Relaxed structures from a DFT study of C on As's site at the Ga core of the 90° Shockley partial in GaAs (F-43m)

They can include metastable forms and reference structures, such as a clean host or a free molecule. Learned potentials proposed many of the starting structures, and made any amorphous part.

The defect in the dipole's cell (As287CGa288, charge +2, net moment 1 μB), relaxed in r2SCAN:
576
Lattice="19.6274 -19.6999 0.0151 21.968 19.6999 -0.0305 0 0 16.0337" pbc="T T T"
As 20.427 -16.823 0.022
Ga 22.71 -15.991 0.026
As 15.681 -13.542 0.016
As 22.624 -13.531 0.017
Ga 18.001 -12.718 0.017
Ga 24.904 -12.652 0.008
As 10.982 -10.257 0.025
As 17.972 -10.258 0.007
As 24.871 -10.215 0.002
Ga 20.29 -9.436 0.006
Ga 29.507 -6.194 0.014
Ga 8.675 -6.034 0.02
As 29.566 -3.737 0.007
As 8.7 -3.523 0.025
Ga 3.83 -2.845 0.029
Ga 1.113 0.425 0.039
As 35.446 2.822 0.006
C 7.527 3.072 0.011
Ga 37.761 3.702 -0.006
As 16.65 6.122 -0.009
As 30.595 6.107 0.03
As 23.576 6.177 -0.009
Ga 18.959 6.957 -0.011
Ga 25.912 6.999 -0.001
Ga 32.935 6.951 0.002
As 12.106 9.373 -0.013
As 19.005 9.411 -0.003
As 25.966 9.468 -0.002
Ga 14.405 10.182 0.021
Ga 21.308 10.255 -0.009
Ga 28.297 10.305 0.012
As 21.288 12.714 -0.01
As 28.31 12.792 -0.002
Ga 16.685 13.451 -0.012
Ga 23.594 13.549 -0.01
As 23.495 16.005 -0.015
Ga 18.857 16.791 -0.017
As 3.466 -0.401 0.108
Ga 7.477 1.108 0.109
Ga 30.579 3.62 0.083
As 14.399 12.625 0.065
Ga 31.878 -3.016 0.214
As 32.435 -0.627 0.726
As 34.729 -0.621 1.744
Ga 6.609 3.747 1.699
Ga 10.931 0.649 1.801
As 12.295 -3.653 1.934
As 28.785 -0.47 1.941
As 15 -0.413 1.924
Ga 24.317 0.434 1.922
As 10.748 3.033 1.93
Ga 13.103 3.742 1.946
Ga 8.668 7.048 1.942
As 16.987 -16.822 2.02
Ga 19.289 -15.985 2.027
As 19.171 -13.535 2.018
As 26.041 -13.515 1.979
Ga 14.472 -12.76 2.021
Ga 21.474 -12.711 2.012
As 14.471 -10.28 2.014
As 21.439 -10.257 2.008
As 28.297 -10.23 1.991
Ga 16.805 -9.451 2.014
Ga 30.609 -9.503 1.995
Ga 9.816 -9.396 2.031
Ga 23.738 -9.425 2.011
As 30.608 -7.078 2.002
As 16.851 -6.982 2.011
As 23.77 -6.974 2.002
As 9.84 -6.896 2.025
Ga 19.185 -6.162 2.004
Ga 26.073 -6.163 1.998
Ga 12.201 -6.123 1.973
As 19.31 -3.701 2.001
As 26.166 -3.708 1.99
As 5.097 -3.612 2.02
Ga 35.113 -3.041 2.007
Ga 14.685 -2.861 1.977
Ga 21.646 -2.862 1.989
Ga 28.472 -2.928 2.007
Ga 7.427 -2.698 2.005
As 21.96 -0.412 1.967
Ga 17.36 0.405 1.951
Ga 39.283 0.427 1.981
As 4.309 2.924 1.979
As 17.651 2.851 1.977
As 24.617 2.88 1.977
Ga 34.154 3.568 2.011
Ga 19.977 3.694 1.98
Ga 26.996 3.677 1.991
As 20.103 6.148 1.99
As 27.078 6.147 1.997
As 34.098 6.069 1.998
As 13.214 6.173 1.985
Ga 15.527 6.948 1.993
Ga 29.429 6.947 2.039
Ga 22.42 6.993 1.992
As 15.559 9.389 2.015
As 29.461 9.439 2.015
As 22.474 9.454 1.995
Ga 17.854 10.222 1.999
Ga 24.795 10.291 1.998
As 17.832 12.673 2.002
As 24.792 12.759 1.994
Ga 20.119 13.517 1.994
Ga 27.116 13.612 1.999
As 20.018 15.972 1.985
Ga 22.299 16.816 1.986
As 21.977 19.272 2.003
Ga 32.894 -6.305 2.11
Ga 4.667 0.485 2.078
As 31.702 2.773 2.136
As 32.86 -3.874 2.237
As 7.169 -0.203 2.169
Ga 31.031 0.398 2.449
As 11.687 -0.421 3.828
Ga 11.14 -2.84 3.945
As 38.087 -0.435 3.922
Ga 27.64 0.41 3.895
Ga 35.7 0.411 3.883
As 14.215 2.879 3.946
As 7.496 3.059 3.938
As 20.476 -16.818 4.014
Ga 22.771 -15.98 4.009
As 15.678 -13.553 4.021
As 22.619 -13.537 4.019
Ga 18.001 -12.727 4.02
Ga 24.91 -12.732 4.004
As 10.98 -10.266 4.03
As 17.975 -10.269 4.014
As 24.867 -10.282 4.004
Ga 27.152 -9.463 4.001
Ga 13.313 -9.424 4.017
Ga 20.292 -9.445 4.012
As 20.333 -6.987 4.004
As 27.158 -7.033 4.002
As 13.344 -6.94 4.005
Ga 29.47 -6.332 4.006
Ga 22.645 -6.153 4.004
Ga 15.693 -6.137 4.011
Ga 8.667 -6.007 4.026
As 29.464 -3.917 3.994
As 36.247 -3.773 4.03
As 15.796 -3.664 4.016
As 22.762 -3.697 3.993
As 8.675 -3.483 4.027
Ga 3.827 -2.86 4.015
Ga 18.167 -2.864 4
Ga 25.075 -2.869 3.99
As 3.504 -0.402 4.037
As 18.438 -0.413 3.993
As 25.337 -0.416 3.961
Ga 1.161 0.431 4.002
Ga 14.005 0.431 3.976
Ga 20.816 0.422 3.976
As 28.136 2.834 4.019
As 21.111 2.87 3.981
As 35.417 2.853 3.999
Ga 16.533 3.688 3.973
Ga 23.457 3.706 3.981
Ga 37.758 3.69 3.985
Ga 9.753 3.884 4.017
As 16.653 6.136 3.997
As 23.576 6.167 3.991
As 9.806 6.293 3.96
Ga 32.936 6.938 4.011
Ga 12.111 7.015 3.991
Ga 18.961 6.961 3.992
Ga 25.912 6.991 3.996
As 12.125 9.441 3.999
As 19.005 9.412 3.998
As 25.964 9.463 3.999
Ga 14.434 10.189 4.029
Ga 21.307 10.255 3.998
Ga 28.296 10.302 4.01
As 21.286 12.712 3.996
As 28.308 12.791 4.002
Ga 16.693 13.476 4.014
Ga 23.59 13.544 3.994
As 23.492 16 3.986
Ga 18.862 16.813 3.982
Ga 30.563 3.612 4.131
As 30.588 6.1 4.072
As 14.426 12.618 4.072
Ga 31.674 -3.043 4.24
Ga 8.04 0.713 4.356
As 31.153 -0.638 4.767
Ga 10.253 0.664 5.444
As 28.847 -0.619 5.754
As 34.784 -0.484 5.93
Ga 39.27 0.416 5.932
As 10.9 2.976 5.943
As 16.979 -16.83 6.017
Ga 19.295 -16.001 6.02
As 19.167 -13.549 6.025
As 26.031 -13.483 6.043
Ga 14.511 -12.721 6.027
Ga 21.47 -12.724 6.027
As 14.491 -10.255 6.016
As 21.436 -10.27 6.017
As 28.299 -10.23 6.012
Ga 23.738 -9.451 6.009
Ga 30.609 -9.481 6.024
Ga 9.812 -9.4 6.032
Ga 16.821 -9.44 6.015
As 30.608 -7.052 6.033
As 16.863 -6.978 6.003
As 23.762 -6.999 6.006
As 9.824 -6.902 6.03
Ga 19.194 -6.16 6.004
Ga 26.062 -6.195 6.007
Ga 12.177 -6.092 6.016
As 5.014 -3.689 6.025
As 19.32 -3.701 5.991
As 26.13 -3.75 6.002
As 12.232 -3.601 6.018
Ga 28.43 -3.025 5.979
Ga 21.653 -2.863 5.996
Ga 35.089 -2.948 6.017
Ga 7.316 -2.806 6.036
Ga 14.638 -2.824 6.03
As 21.945 -0.412 5.978
Ga 17.317 0.42 6.02
Ga 24.276 0.444 5.975
As 4.221 2.891 6.036
As 17.65 2.863 5.983
As 24.592 2.888 5.995
Ga 19.981 3.693 5.985
Ga 26.957 3.702 5.994
Ga 34.236 3.685 6.042
Ga 6.468 3.785 6.018
Ga 13.182 3.756 5.962
As 20.102 6.148 5.997
As 34.152 6.148 6.015
As 13.24 6.188 5.985
As 27.062 6.163 6.009
Ga 8.685 7.042 5.988
Ga 15.543 6.968 6.007
Ga 22.419 6.981 5.996
Ga 29.41 6.972 6.048
As 15.573 9.405 6.032
As 22.464 9.438 6.001
As 29.45 9.451 6.023
Ga 17.869 10.223 6.005
Ga 24.782 10.262 6.004
As 17.849 12.668 6.006
As 24.759 12.723 6.001
Ga 20.128 13.532 5.999
Ga 27.075 13.553 6.003
As 20.027 15.99 5.989
Ga 22.312 16.83 5.991
As 22.006 19.289 5.972
Ga 32.905 -6.292 6.087
As 14.911 -0.362 6.103
Ga 4.491 0.441 6.1
As 32.875 -3.858 6.169
As 6.786 -0.389 6.152
As 31.904 2.823 6.152
Ga 32.554 0.441 6.459
As 10.254 -0.394 7.719
Ga 10.848 -2.813 7.939
As 25.49 -0.413 7.917
Ga 27.889 0.422 7.886
Ga 35.943 0.386 7.884
As 20.436 -16.826 8.042
As 15.687 -13.548 8.032
As 22.618 -13.532 8.038
Ga 18.008 -12.726 8.032
Ga 24.896 -12.675 8.041
As 10.975 -10.253 8.042
As 17.979 -10.266 8.02
As 24.878 -10.232 8.026
Ga 13.315 -9.438 8.019
Ga 20.296 -9.442 8.021
Ga 27.175 -9.417 8.015
As 13.359 -6.963 7.997
As 20.335 -6.983 8.01
As 27.201 -6.974 8.016
Ga 15.708 -6.162 8.005
Ga 22.651 -6.158 8.011
Ga 29.509 -6.197 8.03
Ga 8.603 -6.115 8.041
As 36.243 -3.794 8.004
As 15.832 -3.7 7.988
As 22.771 -3.695 7.999
As 29.568 -3.739 8.024
As 8.52 -3.646 8.049
Ga 3.822 -2.86 8.046
Ga 18.192 -2.878 7.995
Ga 25.087 -2.856 7.999
As 18.511 -0.43 7.971
As 38.246 -0.437 7.972
Ga 20.839 0.427 7.974
As 35.455 2.822 8.023
As 7.602 2.912 8.034
As 21.107 2.875 7.996
As 28.17 2.862 7.976
As 14.292 3.016 7.999
Ga 16.61 3.742 7.997
Ga 23.448 3.715 7.998
Ga 37.775 3.697 8.01
Ga 9.835 3.814 7.961
As 30.592 6.107 8.047
As 9.823 6.237 7.981
As 16.685 6.178 8.012
As 23.566 6.168 8.007
Ga 12.123 6.997 7.994
Ga 18.987 6.988 8.005
Ga 25.901 6.981 8.015
Ga 32.932 6.953 8.019
As 12.131 9.421 8.003
As 19.017 9.434 8.014
As 25.944 9.444 8.014
Ga 14.43 10.21 8.038
Ga 21.317 10.265 8.008
Ga 28.271 10.265 8.029
As 21.287 12.72 8.007
As 28.254 12.734 8.017
Ga 16.698 13.465 8.005
Ga 23.591 13.546 8.008
As 23.488 16.002 8.003
Ga 18.868 16.798 7.999
Ga 22.717 -15.983 8.052
As 3.467 -0.41 8.126
Ga 1.119 0.421 8.056
Ga 7.918 0.455 8.149
Ga 30.577 3.62 8.099
As 14.411 12.647 8.081
Ga 31.88 -3.017 8.23
Ga 13.917 0.623 8.165
As 32.437 -0.627 8.743
Ga 11.529 0.656 9.482
As 34.733 -0.62 9.759
As 12.246 -3.596 9.888
Ga 24.323 0.435 9.93
As 16.998 -16.822 10.042
As 19.173 -13.538 10.039
As 26.039 -13.502 10.033
Ga 14.474 -12.765 10.034
Ga 21.474 -12.713 10.042
As 14.473 -10.286 10.023
As 21.442 -10.26 10.028
As 28.299 -10.239 10.012
Ga 16.809 -9.459 10.022
Ga 30.61 -9.499 10.018
Ga 23.743 -9.436 10.035
As 30.609 -7.075 10.022
As 16.857 -6.992 10.011
As 23.773 -6.981 10.02
As 9.828 -6.894 10.044
Ga 19.19 -6.167 10.012
Ga 26.073 -6.163 10.017
Ga 12.182 -6.085 9.968
As 19.321 -3.705 10.001
As 26.166 -3.707 10.007
Ga 35.115 -3.039 10.024
Ga 14.674 -2.853 9.969
Ga 21.654 -2.861 9.997
Ga 28.473 -2.93 10.024
As 28.783 -0.471 9.956
As 15.151 -0.42 9.997
As 21.97 -0.41 9.965
Ga 17.468 0.427 9.982
Ga 39.289 0.427 10.002
As 4.235 2.881 10.043
As 17.672 2.874 10.01
As 24.615 2.881 9.992
As 10.926 2.981 9.959
Ga 34.155 3.567 10.025
Ga 19.992 3.704 10.007
Ga 26.994 3.676 10.008
Ga 13.184 3.835 10.008
As 27.076 6.146 10.014
As 34.097 6.069 10.013
As 13.253 6.246 10.018
As 20.11 6.156 10.011
Ga 8.685 7.035 9.983
Ga 15.562 6.988 10.021
Ga 22.424 6.993 10.013
As 15.578 9.42 10.038
As 22.469 9.45 10.015
As 29.458 9.435 10.034
Ga 17.871 10.242 10.021
Ga 24.786 10.278 10.018
As 17.84 12.688 10.022
As 24.77 12.74 10.016
Ga 20.127 13.526 10.015
Ga 27.088 13.577 10.025
As 20.024 15.979 10.006
Ga 22.306 16.82 10.011
As 21.984 19.276 10.025
Ga 19.304 -15.988 10.056
Ga 9.813 -9.394 10.053
Ga 32.896 -6.302 10.129
As 5.044 -3.658 10.057
Ga 7.36 -2.778 10.1
Ga 4.659 0.444 10.114
Ga 6.483 3.76 10.06
Ga 29.427 6.945 10.058
As 31.701 2.773 10.152
As 32.862 -3.872 10.255
As 7.054 -0.324 10.284
Ga 31.03 0.398 10.465
As 11.795 -0.381 11.718
Ga 11.185 -2.782 11.943
As 38.086 -0.435 11.939
Ga 27.638 0.41 11.912
Ga 35.699 0.411 11.899
As 15.677 -13.554 12.036
As 22.617 -13.539 12.048
Ga 17.999 -12.727 12.038
As 10.981 -10.266 12.046
As 17.974 -10.268 12.028
As 24.866 -10.285 12.038
Ga 27.152 -9.466 12.022
Ga 13.313 -9.424 12.017
Ga 20.29 -9.444 12.028
As 20.331 -6.985 12.018
As 27.157 -7.035 12.021
As 13.347 -6.94 11.986
Ga 29.468 -6.333 12.027
Ga 15.702 -6.155 12.008
Ga 22.642 -6.149 12.016
As 29.462 -3.917 12.013
As 36.246 -3.772 12.049
As 15.819 -3.69 11.987
As 22.76 -3.693 12.006
Ga 18.187 -2.873 11.999
Ga 25.074 -2.866 12.006
As 18.523 -0.424 12.01
As 25.334 -0.412 11.978
Ga 1.151 0.429 12.04
Ga 14.082 0.415 12.002
Ga 20.872 0.424 11.993
As 28.135 2.834 12.035
As 14.229 2.879 12
As 21.125 2.875 12.006
As 35.415 2.853 12.014
Ga 16.538 3.692 12.016
Ga 23.465 3.711 12.002
Ga 37.756 3.69 12.001
Ga 9.791 3.841 11.995
As 16.662 6.14 12.024
As 23.581 6.172 12.012
As 9.819 6.262 11.982
Ga 32.936 6.938 12.027
Ga 12.111 7.027 12.018
Ga 18.968 6.964 12.016
Ga 25.916 6.996 12.016
As 12.123 9.45 12.025
As 19.009 9.415 12.021
As 25.968 9.467 12.018
Ga 21.31 10.256 12.021
Ga 28.301 10.309 12.031
As 21.286 12.712 12.019
As 28.317 12.799 12.024
Ga 16.694 13.478 12.034
Ga 23.59 13.543 12.02
As 23.488 15.998 12.018
Ga 18.862 16.814 12.001
As 20.472 -16.819 12.062
Ga 22.768 -15.983 12.085
Ga 24.909 -12.737 12.061
Ga 8.679 -5.991 12.059
As 8.706 -3.464 12.077
Ga 3.821 -2.859 12.059
As 3.485 -0.406 12.079
As 7.533 3.023 12.143
Ga 30.562 3.612 12.148
As 30.588 6.1 12.091
Ga 14.434 10.193 12.051
As 14.426 12.62 12.093
Ga 31.672 -3.044 12.258
Ga 8.088 0.65 12.374
As 31.151 -0.638 12.784
Ga 10.364 0.668 13.383
As 28.845 -0.618 13.771
As 34.781 -0.485 13.946
As 16.963 -16.831 14.039
Ga 19.273 -15.998 14.047
As 19.16 -13.544 14.046
Ga 14.509 -12.718 14.04
As 14.489 -10.251 14.025
As 21.43 -10.265 14.036
As 28.3 -10.243 14.026
Ga 30.603 -9.484 14.05
Ga 16.819 -9.439 14.03
Ga 23.728 -9.435 14.027
As 16.861 -6.978 14.016
As 23.755 -6.987 14.023
As 9.849 -6.896 14.047
Ga 19.192 -6.16 14.019
Ga 26.058 -6.191 14.023
Ga 12.207 -6.113 14.008
As 19.32 -3.702 14.007
As 26.126 -3.746 14.019
As 12.301 -3.639 13.981
Ga 28.427 -3.023 13.997
Ga 14.695 -2.877 14.008
Ga 21.654 -2.862 14.012
Ga 35.086 -2.949 14.035
As 15.064 -0.434 14.037
As 21.958 -0.412 14.012
Ga 17.409 0.41 14.023
Ga 24.285 0.446 14.001
Ga 39.258 0.416 13.955
As 17.66 2.856 14.013
As 24.599 2.89 14.015
As 10.804 2.99 14.014
Ga 13.112 3.733 13.997
Ga 19.987 3.695 14.012
Ga 26.962 3.705 14.013
As 20.107 6.149 14.019
As 34.151 6.148 14.03
As 13.225 6.167 14.005
As 27.068 6.168 14.028
Ga 8.672 7.026 14.009
Ga 15.528 6.954 14.028
Ga 22.426 6.988 14.018
As 22.474 9.447 14.022
As 29.458 9.459 14.042
Ga 17.861 10.215 14.026
Ga 24.794 10.279 14.024
As 17.844 12.661 14.026
As 24.783 12.744 14.022
Ga 20.123 13.527 14.02
Ga 27.104 13.59 14.025
As 20.02 15.985 14.01
Ga 22.303 16.827 14.015
As 21.99 19.285 14
As 26.038 -13.533 14.081
Ga 21.466 -12.72 14.052
Ga 9.819 -9.397 14.052
As 30.605 -7.055 14.054
Ga 32.901 -6.294 14.107
As 5.067 -3.642 14.059
Ga 7.384 -2.738 14.114
Ga 4.492 0.462 14.118
As 4.295 2.914 14.087
Ga 34.233 3.684 14.057
Ga 29.414 6.977 14.067
As 15.564 9.392 14.052
As 32.872 -3.86 14.187
As 6.834 -0.288 14.247
As 31.903 2.823 14.168
Ga 6.608 3.72 14.349
Ga 32.552 0.44 14.475
As 11.342 -0.318 15.662
As 25.491 -0.413 15.942
Ga 13.823 0.435 15.948
Ga 27.89 0.423 15.906
Ga 35.936 0.386 15.902
Ga 13.321 -9.44 16.036
Ga 27.172 -9.416 16.025
As 13.367 -6.968 16.013
As 20.327 -6.977 16.031
As 27.2 -6.972 16.03
Ga 15.714 -6.166 16.028
Ga 22.644 -6.15 16.029
As 36.234 -3.805 16.021
As 15.839 -3.707 16.017
As 22.764 -3.689 16.021
Ga 18.195 -2.884 16.017
Ga 25.083 -2.856 16.018
Ga 11.12 -2.772 15.973
As 18.514 -0.436 16.015
As 38.235 -0.443 15.992
Ga 20.839 0.424 16.009
As 14.197 2.871 15.992
As 21.117 2.873 16.016
As 28.172 2.862 15.994
Ga 9.439 3.704 15.969
Ga 16.529 3.671 16.013
Ga 23.456 3.72 16.018
As 9.765 6.153 15.996
Ga 12.071 6.932 16.006
